Relaxed surfaces of Ta2O5 (Imma)

Miller indices refer to the conventional cell with roughly a = 3.8 Å, b = 12.1 Å, c = 9.6 Å. A slab's termination, or an adsorbate's site, needn't be the most stable one. Unless it was free, the lattice is the bulk crystal's, which may come from another functional.

A (013) slab (40 O and 16 Ta atoms), relaxed in r2SCAN+rVV10:
56
Lattice="3.8161 0 0 1.908 19.5286 0 0 0 27.8131" pbc="T T F"
O 1.908 7.765 7.827
O 1.908 12.924 8.458
O 3.816 14.934 8.604
Ta 1.908 14.873 9.103
Ta 1.908 8.398 9.415
O 1.908 10.285 9.367
O 3.816 18.775 9.416
O 1.908 16.74 9.496
O 3.816 8.098 9.944
Ta 1.908 18.604 9.903
Ta 1.908 12.063 10.073
O 3.816 1.114 10.251
O 3.816 11.913 10.621
O 1.908 14.028 10.718
O 3.816 5.638 11.433
O 1.908 7.66 11.516
O 1.908 18.594 11.718
Ta 3.816 1.108 12.079
Ta 3.816 7.606 12.051
O 1.908 11.498 12.249
O 3.816 2.98 12.45
O 3.816 9.462 12.534
O 1.908 0.951 12.6
Ta 3.816 11.358 12.792
Ta 3.816 4.788 13.062
O 3.816 13.372 13.182
O 1.908 4.679 13.587
O 3.816 6.75 13.677
O 3.816 17.976 14.136
O 3.816 0.519 14.226
O 3.816 11.354 14.631
Ta 1.908 0.409 14.751
Ta 3.816 13.368 15.021
O 3.816 4.246 15.213
O 3.816 15.264 15.279
O 1.908 2.218 15.363
O 1.908 13.228 15.564
Ta 1.908 4.089 15.735
Ta 3.816 17.12 15.763
O 1.908 6.132 16.095
O 1.908 17.066 16.297
O 3.816 19.088 16.38
O 1.908 10.698 17.095
O 3.816 12.813 17.192
O 1.908 4.083 17.562
Ta 1.908 12.663 17.74
Ta 1.908 6.122 17.91
O 3.816 16.628 17.869
O 1.908 7.986 18.317
O 3.816 5.951 18.397
O 1.908 14.441 18.447
Ta 1.908 16.328 18.398
Ta 1.908 9.853 18.71
O 3.816 9.792 19.209
O 1.908 11.802 19.355
O 1.908 16.961 19.986

A (012) slab (50 O and 20 Ta atoms), relaxed in r2SCAN+rVV10 with the first 36 atoms held:
70
Lattice="3.8161 0 0 0 26.8457 0 0 0 28.633" pbc="T T F"
O 0 1.065 11.593
O 1.908 10.208 11.836
O 0 8.167 11.855
Ta 1.908 14.882 11.896
Ta 1.908 11.963 12.593
O 0 18.678 12.635
O 1.908 16.637 12.653
O 0 25.781 12.896
O 0 5.56 13.147
O 0 11.803 13.111
Ta 1.908 18.486 13.141
Ta 0 0.933 13.42
O 1.908 13.858 13.414
O 1.908 7.616 13.45
O 1.908 20.483 13.665
O 1.908 0.74 13.926
O 0 2.781 13.908
Ta 0 7.455 13.968
Ta 0 4.536 14.665
O 0 9.21 14.725
O 1.908 11.251 14.707
O 1.908 18.354 14.968
O 1.908 4.375 15.183
Ta 0 11.058 15.213
O 1.908 24.978 15.219
O 0 0.189 15.522
O 0 6.431 15.486
Ta 1.908 20.351 15.492
O 0 13.056 15.737
Ta 1.908 0.028 16.04
O 0 20.158 15.998
O 1.908 22.199 15.98
Ta 1.908 23.955 16.737
O 1.908 1.783 16.797
O 0 3.824 16.778
O 0 10.926 17.04
O 0 15.52 7.679
O 0 20.47 8.988
Ta 0 15.909 9.344
O 1.908 22.46 9.338
O 0 17.775 9.584
O 1.908 8.184 9.657
O 1.908 15.547 9.841
Ta 0 22.336 9.83
Ta 0 19.45 10.506
O 0 24.124 10.479
O 1.908 26.14 10.619
O 1.908 19.234 11.031
O 1.908 12.974 11.069
Ta 0 25.931 11.085
O 0 21.327 11.349
Ta 1.908 8.416 11.356
O 0 14.986 11.378
Ta 1.908 3.575 17.277
O 0 17.51 17.284
O 0 23.851 17.255
Ta 0 12.906 17.548
O 1.908 19.602 17.602
O 1.908 25.863 17.564
O 1.908 12.697 18.014
Ta 0 19.387 18.127
O 0 14.712 18.154
Ta 0 16.5 18.803
O 1.908 23.29 18.792
O 1.908 3.807 18.976
O 0 21.062 19.049
O 1.908 16.377 19.295
Ta 0 22.928 19.289
O 0 18.367 19.645
O 0 23.316 20.954
